Relaxed structures: amorphous Sn62Ge30In8 oxide

A learned potential made each cell by melting and quenching, and DFT then relaxed it at 0 K.

A cell of the glass, with its volume free (Ge10In2O65Sn21), relaxed in r2SCAN+rVV10:
98
Lattice="10.7377 0 0 0 10.7377 0 0 0 10.7377" pbc="T T T"
O 7.482 6.698 0.122
O 6.734 9.275 0.44
Ge 7.154 0.273 0.501
O 8.865 0.494 0.51
Ge 1.593 5.504 0.616
O 10.556 6.005 0.615
Sn 3.764 7.732 0.796
O 1.859 7.282 1.198
O 6.754 4.208 1.345
In 4.12 0.822 1.623
O 9.543 3.251 1.629
O 0.607 9.694 1.631
O 6.309 1.17 1.785
Sn 10.5 7.732 1.808
O 3.973 9.532 1.835
In 7.084 7.563 2.074
O 1.573 4.618 2.153
O 5.015 7.256 2.329
O 2.07 1.142 2.422
O 4.185 2.819 2.497
O 8.696 6.152 2.482
O 8.856 8.673 2.541
Sn 6.136 3.01 2.814
Ge 9.135 4.503 2.767
Sn 1.441 10.236 3.406
O 0.596 6.988 3.474
O 6.567 9.095 3.518
O 7.889 3.599 3.638
Ge 1.444 5.304 3.82
Sn 4.565 8.954 3.778
O 4.326 0.475 3.916
O 3.139 5.916 3.865
Sn 2.875 2.128 3.973
O 10.407 4.499 4.032
O 2.592 8.798 4.115
O 5.718 4.627 4.399
Sn 8.402 9.174 4.45
O 10.677 9.375 4.37
O 8.554 0.379 4.612
O 6.381 2.162 4.7
O 1.95 3.727 4.738
Ge 4.394 5.642 5.005
O 1.566 0.783 5.053
O 5.003 7.29 5.229
Ge 0.474 7.789 5.166
Ge 7.158 3.765 5.412
O 9.407 7.649 5.444
O 8.147 5.311 5.584
O 0.959 6.054 5.63
O 3.843 2.367 5.698
Sn 5.273 0.913 5.812
O 4.864 9.679 5.807
O 8.838 2.931 5.995
Sn 10.133 4.643 6.086
O 7.16 8.538 6.14
Ge 8.745 1.16 6.154
O 3.875 5.057 6.604
O 1.058 8.685 6.627
Sn 2.553 3.491 6.775
Sn 8.087 6.913 6.826
Ge 5.349 8.224 6.798
Sn 1.173 0.073 6.953
O 7.17 0.929 6.955
O 6.403 3.709 7.006
O 10 0.512 7.132
O 0.654 3.756 7.259
O 2.993 10.059 7.592
O 9.579 5.839 7.653
O 6.207 6.751 7.744
O 3.768 7.384 7.72
O 4.855 1.415 7.802
O 2.011 1.72 7.825
O 5.689 9.316 8.312
Sn 6.596 2.345 8.435
Sn 2.114 8.361 8.421
O 8.483 7.925 8.605
O 3.289 3.813 8.674
Sn 4.333 5.615 8.761
O 0.775 9.9 8.936
Sn 4.284 10.656 9.033
O 1.111 6.81 9.077
O 8.375 2.272 9.275
O 5.906 4.347 9.457
Sn 9.904 6.676 9.509
Sn 6.709 8.077 9.532
Sn 2.069 2.49 9.659
O 6.118 0.827 9.891
O 8.767 4.795 9.917
O 3.305 9.081 10.015
O 5.106 7.042 10.123
O 0.371 1.525 10.327
O 0.926 4.01 10.294
O 3.425 1.226 10.397
Sn 9.755 3.063 10.448
Ge 7.117 4.974 10.596
O 3.214 5.659 10.599
Sn 10.536 10.31 10.609
O 9.841 8.398 10.71

A cell of the glass, with its volume free (Ge10In4O68Sn21), relaxed in r2SCAN+rVV10:
103
Lattice="10.9936 0 0 0 10.9936 0 0 0 10.9936" pbc="T T T"
Sn 3.552 7.693 0.016
O 2.956 3.845 0.263
O 7.658 1.402 0.37
Sn 9.335 2.55 0.539
Ge 1.285 4.322 0.531
O 10.154 8.476 0.49
In 8.845 10.161 0.452
Sn 4.789 4.701 0.732
O 1.842 8.676 0.744
O 5.316 2.554 0.795
O 1.642 0.582 0.905
In 3.555 1.46 0.969
O 5.14 0.073 1.206
O 5.175 8.422 1.259
O 6.374 5.697 1.434
O 3.344 6.303 1.533
O 10.313 10.622 2.01
O 7.522 10.358 2.083
Sn 6.666 1.29 2.203
O 10.275 2.357 2.22
O 7.727 3.118 2.253
O 1.268 4.255 2.33
Sn 0.351 8.819 2.27
Ge 7.549 4.857 2.365
O 9.194 5.493 2.526
Sn 0.732 0.967 2.697
O 2.594 2.004 2.778
O 4.458 4.119 2.759
O 1.091 7.142 2.946
Ge 2.784 6.751 3.233
Sn 5.405 8.188 3.234
Ge 2.84 3.665 3.373
O 1.35 10.196 3.481
In 10.459 3.899 3.649
O 7.359 7.904 3.638
O 3.352 8.469 3.634
O 9.756 8.506 3.56
O 5.393 1.525 3.686
O 4.666 6.456 3.944
Sn 8.166 9.865 3.917
O 8.068 0.961 4.015
O 7.193 5.284 4.095
Sn 8.915 6.743 4.21
O 2.383 5.307 4.286
O 5.979 9.835 4.292
O 0.454 2.004 4.383
O 10.583 5.74 4.715
Sn 5.345 4.673 4.767
Ge 5.264 0.338 4.984
O 3.585 3.35 5.037
Sn 2.321 9.604 5.143
O 3.586 0.119 5.223
O 9.176 3.677 5.405
Sn 7.861 2.134 5.663
O 6.259 3.237 5.752
O 0.746 8.32 5.758
O 8.604 9.518 5.82
O 0.772 3.678 6.222
Sn 2.578 4.566 6.339
O 0.775 10.727 6.257
O 6.434 0.549 6.355
Sn 0.613 1.697 6.358
O 4.436 5.432 6.549
O 8.947 6.682 6.48
O 9.47 1.298 6.598
Sn 10.294 5.056 6.58
O 3.29 8.646 6.635
Sn 10.298 9.44 6.779
O 2.532 1.762 7.01
O 1.263 5.89 7.064
Sn 1.813 7.707 7.461
O 6.883 5.385 7.741
O 6.776 8.195 7.722
Ge 7.806 6.839 7.914
In 6.909 10.171 8.076
O 10.9 8.114 8.22
Ge 3.407 2.355 8.339
O 5.131 2.661 8.25
O 3.055 4.13 8.334
O 9.095 10.354 8.332
O 0.103 1.753 8.374
O 10.021 4.435 8.414
Ge 9.4 1.136 8.453
Sn 5.101 4.933 8.469
O 7.947 2.087 8.636
O 0.962 10.258 9.263
O 8.819 6.757 9.408
O 2.158 7.439 9.434
O 5.767 0.277 9.498
O 2.955 1.511 9.808
Sn 6.333 2.165 9.888
Ge 9.741 5.326 9.882
O 4.31 9.196 9.976
Sn 0.99 1.039 10.073
O 6.057 4.156 10.085
O 4.475 6.073 10.124
Sn 0.6 8.54 10.126
O 9.872 0.87 10.384
O 7.238 9.411 10.399
O 0.37 2.952 10.828
O 0.304 5.659 10.796
O 8.769 4.32 10.945
Ge 5.611 9.871 10.943

A cell of the glass, with its volume free (Ge10In2O65Sn21), relaxed in r2SCAN+rVV10:
98
Lattice="10.6302 0 0 0 10.6302 0 0 0 10.6302" pbc="T T T"
O 1.948 10.472 0.024
O 10.168 1.159 0.342
O 3.97 3.737 0.425
O 6.631 4.389 0.501
O 4.958 0.782 0.603
Ge 0.203 4.577 0.573
O 7.944 6.997 0.615
O 7.641 1.883 0.91
O 4.997 6.6 1.304
Sn 3.347 5.398 1.448
Sn 6.781 0.145 1.477
O 9.443 4.043 1.493
O 1.749 8.503 1.6
O 1.305 5.382 1.738
O 2.373 1.629 1.931
Sn 4.182 2.259 1.906
Ge 1.996 10.509 1.864
O 6.325 8.873 2.041
Sn 9.601 1.786 2.146
O 9.831 8.054 2.468
O 0.411 0.132 2.638
Sn 7.886 7.554 2.556
Sn 4.421 8.219 2.647
O 3.552 9.995 2.607
O 8.462 0.143 2.691
O 5.787 1.301 2.904
Sn 1.036 7.198 2.942
O 3.804 3.966 2.982
O 3.054 6.737 3.039
O 8.106 2.823 3.377
O 0.056 2.969 3.423
O 7.722 5.793 3.351
Sn 9.208 4.529 3.558
Sn 9.85 9.66 3.927
O 0.143 5.816 4.045
Ge 6.785 2.054 4.21
O 8.1 8.555 4.32
O 0.964 8.644 4.373
O 5.06 8.278 4.499
O 2.812 1.83 4.758
O 10.094 0.858 4.934
O 5.564 3.015 4.901
Sn 3.7 3.726 5.052
Sn 0.748 2.335 5.273
O 7.423 1.089 5.536
O 1.641 4.094 5.47
O 9.44 4.413 5.574
O 4.934 0.286 5.913
O 4.307 5.318 5.909
Ge 0.315 5.499 5.891
Ge 4.755 9.027 6.047
O 9.653 9.44 6.149
Ge 3.245 0.866 6.258
O 9.926 6.984 6.297
Sn 8.147 7.867 6.253
O 2.925 9.667 6.309
O 6.957 6.273 6.471
O 1.782 6.438 6.472
In 1.082 8.46 6.463
O 6.534 9.091 6.675
Sn 9.191 0.655 6.794
O 1.639 1.288 6.93
O 4.201 2.426 7.043
O 7.09 3.421 6.966
Ge 5.3 6.165 7.04
O 10.068 2.457 7.079
Sn 6.137 1.684 7.164
O 4.367 7.669 7.158
Sn 8.749 4.188 7.615
O 0.026 4.941 7.686
O 7.637 0.597 8.052
O 2.468 4.086 8.256
O 8.527 8.482 8.273
Sn 1.666 5.856 8.501
O 1.181 7.889 8.517
O 5.141 0.069 8.558
O 10.312 0.246 8.565
O 5.132 5.271 8.653
Sn 6.725 9.443 8.69
In 0.933 2.053 8.85
O 8.067 5.723 8.911
Sn 4.135 3.412 9.005
O 5.948 2.521 9.219
O 3.093 1.642 9.338
O 6.031 7.761 9.315
O 8.818 3.148 9.37
Sn 9.188 7.222 9.668
Ge 3.881 0.143 9.893
O 0.057 5.99 10.118
O 3.869 9.02 10.075
Ge 9.602 10.386 10.115
O 2.7 6.419 10.232
Ge 7.333 3.051 10.261
Sn 6.31 6.118 10.257
Sn 1.97 8.416 10.262
O 1.082 3.379 10.396
O 7.821 10.018 10.443
O 10.278 8.784 10.452

A cell of the glass, with its volume free (Ge11In2O67Sn21), relaxed in r2SCAN+rVV10:
101
Lattice="10.9244 0 0 0 10.9244 0 0 0 10.9244" pbc="T T T"
Sn 2.976 3.447 0.031
Sn 6.858 4.292 0.186
O 4.758 6.51 0.284
O 10.71 6.519 0.279
O 5.725 0.897 0.401
Sn 5.748 9.765 0.359
O 10.278 0.702 0.559
O 7.59 5.991 0.888
O 0.933 9.076 1.239
O 3.664 10.176 1.388
Ge 3.77 6.097 1.638
Ge 10.744 7.634 1.558
O 7.553 10.704 1.602
O 9.398 8.81 1.723
O 2.866 4.573 1.791
O 2.799 2.116 1.957
O 6.337 8.608 2.1
Sn 10.671 10.517 2.083
Sn 6.64 1.45 2.173
O 6.761 3.473 2.249
O 2.829 7.441 2.22
Sn 6.886 6.722 2.56
O 5.085 5.766 2.725
Ge 7.962 9.448 2.833
Sn 3.225 0.314 2.988
O 0.268 7.077 3.142
Ge 2.445 3.213 3.331
O 5.161 0.837 3.391
O 9.302 4.532 3.358
O 1.236 10.461 3.453
O 9.358 10.542 3.516
O 0.917 3.863 3.715
O 7.979 1.949 3.806
O 8.135 7.869 3.778
Ge 7.802 3.812 3.91
O 7.078 5.507 4.118
Sn 2.661 7.829 4.129
O 3.746 9.64 4.208
Sn 10.816 5.477 4.303
O 7.175 10.202 4.327
O 2.361 1.57 4.372
O 3.61 3.613 4.674
In 5.132 4.943 4.702
O 10.665 1.399 5.001
O 4.227 6.909 4.951
O 1.657 6.215 5.222
Sn 5.418 10.327 5.226
Sn 8.615 0.61 5.255
O 6.843 3.531 5.507
O 1.525 8.688 5.49
Sn 0.715 10.521 5.559
O 10.162 4.366 5.927
O 10.144 6.854 5.895
In 8.417 8.129 5.861
O 9.737 9.963 6.006
O 5.775 8.566 6.141
O 4.671 0.857 6.215
Sn 3.13 2.043 6.164
Ge 10.639 2.687 6.234
O 7.16 0.121 6.625
O 5.193 5.387 6.748
Ge 1.237 7.212 6.727
Ge 4.744 7.195 6.692
O 9.084 1.984 6.812
O 7.893 6.132 6.844
O 1.91 0.433 6.946
O 1.267 2.887 7.02
Ge 9.672 5.64 7.346
Sn 6.884 4.417 7.378
O 3.062 7.226 7.44
O 0.587 8.476 7.772
O 7.863 8.716 7.811
O 0.513 5.895 7.911
O 3.63 2.49 8.041
O 8.892 4.156 8.135
Ge 7.269 10.322 8.24
O 6.664 2.61 8.357
O 5.384 7.343 8.416
O 10.564 1.357 8.844
Sn 1.729 1.639 8.832
Sn 8.702 2.298 8.914
O 9.241 6.652 8.884
O 5.724 10.747 8.956
Sn 7.327 7.222 9.148
O 8.435 0.28 9.27
O 6.723 5.275 9.31
Sn 5.119 1.713 9.39
Sn 0.075 7.467 9.426
Sn 3.716 6.851 9.486
O 3 5.053 9.744
O 1.292 10.692 9.739
Ge 10.311 10.803 9.894
O 10.002 9.117 9.99
O 1.992 7.717 10.118
O 3.322 1.362 10.221
O 1.235 2.981 10.211
O 4.227 8.936 10.178
O 7.15 8.787 10.304
O 5.081 3.369 10.744
O 8.147 2.846 10.752
Sn 2.467 9.543 10.848

A cell of the glass, with its volume free (Ge10In4O68Sn21), relaxed in r2SCAN+rVV10:
103
Lattice="11.0836 0 0 0 11.0836 0 0 0 11.0836" pbc="T T T"
Ge 1.258 3.114 0.083
O 10.588 3.297 0.151
Ge 1.668 10.948 0.287
O 3.413 0.016 0.462
O 8.042 2.659 0.545
O 3.076 7.708 0.464
Sn 7.46 7.672 0.457
O 5.954 9.204 0.765
O 10.058 0.245 0.902
O 0.086 7.661 0.926
O 5.627 1.757 1
In 10.568 5.529 1.111
O 1.387 1.613 1.329
O 1.544 4.436 1.339
O 6.259 6.399 1.362
Sn 10.184 9.32 1.385
Sn 3.69 1.735 1.488
O 1.165 10.029 1.735
O 8.487 8.488 2.085
Sn 7.254 2.041 2.377
O 6.336 3.777 2.534
Sn 5.512 9.939 2.513
O 7.21 0.018 2.731
Sn 10.818 1.086 2.686
O 9.212 2.332 2.848
Ge 6.41 5.475 2.827
O 3.405 3.049 2.946
O 4.294 0.446 3.016
Ge 1.962 4.078 3.054
O 10.681 5.381 3.122
O 10.056 10.337 3.217
O 3.965 8.79 3.272
O 8.024 5.797 3.473
O 0.689 2.933 3.679
Sn 2.184 9.688 3.663
O 1.314 0.457 3.875
O 5.143 5.934 3.943
O 0.902 8.285 3.93
O 6.432 8.872 3.961
Sn 8.374 9.558 3.983
O 2.077 5.369 4.182
In 9.774 3.793 4.33
O 6.239 1.874 4.527
Sn 0.475 6.527 4.68
O 9.398 7.966 4.697
Sn 4.391 1.196 4.929
Sn 5.019 7.626 4.901
Ge 8.478 6.515 5.017
O 10.134 1.78 5.184
O 3.287 10.528 5.25
O 8.024 3.871 5.408
Sn 1.126 1.799 5.462
O 9.893 5.58 5.555
O 3.186 7.43 5.708
O 8.374 10.458 5.716
O 3.021 2.281 5.762
O 7.041 7.001 5.891
Ge 6.941 2.705 5.963
O 0.695 3.442 6.564
O 5.268 8.736 6.607
O 0.462 0.285 6.659
O 5.202 0.432 6.683
Sn 9.482 0.636 6.705
O 5.561 3.41 6.735
O 0.781 6.683 6.688
O 7.632 1.524 7.127
Ge 2.264 7.395 7.194
Sn 3.83 10.099 7.159
O 2.024 9.225 7.379
O 5.288 6.199 7.599
Sn 6.582 7.694 7.809
O 2.707 0.588 8.134
Ge 11.009 3.36 8.099
Ge 5.317 4.552 8.071
O 8.579 7.337 8.23
O 7.505 9.558 8.214
Sn 6.405 0.206 8.321
O 9.729 4.502 8.336
O 10.067 1.876 8.358
O 3.649 4.192 8.422
O 9.972 10.406 8.365
Sn 0.946 10.632 8.467
Sn 3.227 2.358 8.848
O 2.768 7.174 8.854
Ge 9.138 8.959 8.937
O 4.858 9.963 8.914
O 10.796 8.011 9.111
O 5.133 1.692 9.169
O 1.306 3.22 9.249
Sn 9.921 6.182 9.248
O 6.447 4.248 9.403
O 7.58 0.939 9.763
O 6.292 7.558 9.83
O 0.774 0.812 10.102
O 1.571 9.585 10.123
O 0.535 5.717 10.274
Sn 6.484 2.556 10.416
Sn 1.467 7.53 10.446
In 4.509 8.537 10.439
In 9.546 1.575 10.457
O 8.825 9.063 10.686
O 3.066 2.755 10.885
O 8.883 6.184 11.002

A cell of the glass, with its volume free (Ge10In2O65Sn21), relaxed in r2SCAN+rVV10:
98
Lattice="10.756 0 0 0 10.756 0 0 0 10.756" pbc="T T T"
O 8.684 1.661 0.068
O 10.518 4.846 0.34
O 5.718 6.683 0.294
O 6.148 0.382 0.405
O 2.16 2.923 0.518
O 0.168 7.787 0.527
Sn 5.173 2.194 0.561
O 4.691 4.133 0.768
O 7.509 8.909 0.827
O 3.063 7.092 0.946
O 1.841 10.538 1.012
Sn 1.251 6.226 1.17
O 4.451 9.654 1.434
O 6.734 2.911 1.628
Sn 6.535 5.019 1.595
Sn 9.13 7.627 1.592
Ge 6.287 9.838 1.74
Sn 8.346 1.818 1.986
O 3.771 1.594 2.112
Ge 3.113 10.666 2.194
Ge 2.401 3.142 2.396
O 1.924 4.855 2.43
O 7.853 6.296 2.427
Sn 4.19 7.796 2.408
O 4.922 5.926 2.533
O 7.237 0.228 2.732
O 10.645 6.519 2.707
O 9.706 0.553 2.808
O 1.069 2.096 2.768
O 6 8.502 2.995
O 9.005 8.621 3.317
O 2.816 9.423 3.399
O 9.033 3.018 3.472
O 6.393 4.273 3.75
O 3.497 3.479 3.869
Ge 8.616 10.278 3.895
Sn 4.676 5.186 4.321
O 3.611 7.289 4.283
Sn 10.598 1.839 4.359
Sn 10.631 5.501 4.409
In 7.45 7.492 4.476
O 4.636 10.452 4.811
O 6.744 1.845 4.945
O 0.876 3.894 4.941
O 8.767 5.407 5.038
O 7.347 9.722 5.028
Sn 7.722 3.627 5.146
Ge 3.721 8.915 5.148
O 9.654 0.159 5.242
O 1.649 1.3 5.202
O 6.035 6.279 5.384
Ge 5.517 0.911 5.744
Sn 2.636 3.203 5.734
O 0.492 6.816 5.762
O 9.514 2.748 5.981
O 3.837 4.84 6.126
O 4.038 1.818 6.339
O 8.514 7.907 6.292
O 2.363 9.306 6.284
O 4.711 8.191 6.51
Ge 10.109 7.552 6.847
In 8.382 10.123 6.85
Sn 2.313 0.493 6.946
O 6.637 4.062 6.933
O 6.413 0.389 7.196
Sn 5.478 5.864 7.257
O 1.663 2.472 7.447
O 10.418 9.197 7.491
Sn 10.313 2.679 7.815
O 3.916 10.548 7.953
O 9.275 0.956 8.144
Sn 3.609 8.559 8.128
O 7.045 6.632 8.316
O 8.621 3.75 8.459
O 4.06 6.635 8.498
O 10.201 6.928 8.526
O 0.242 4.451 8.564
O 1.383 10.733 8.712
Ge 6.816 3.723 8.817
O 5.178 4.516 8.877
Sn 5.592 0.215 9.052
O 7.672 9.91 9.07
O 2.138 8.131 9.318
O 6.291 2.147 9.426
Sn 0.341 8.778 9.39
O 5.234 8.992 9.425
Sn 9.225 5.391 9.508
Ge 8.896 0.318 9.764
O 0.358 2.246 9.77
Sn 6.875 7.895 9.85
O 3.923 1.29 10.009
Ge 0.999 3.904 10.149
O 2.15 5.287 10.212
Sn 1.935 1.056 10.29
Sn 4.125 5.688 10.282
O 7.462 4.585 10.418
O 8.581 7.003 10.505
O 10.093 10.063 10.491
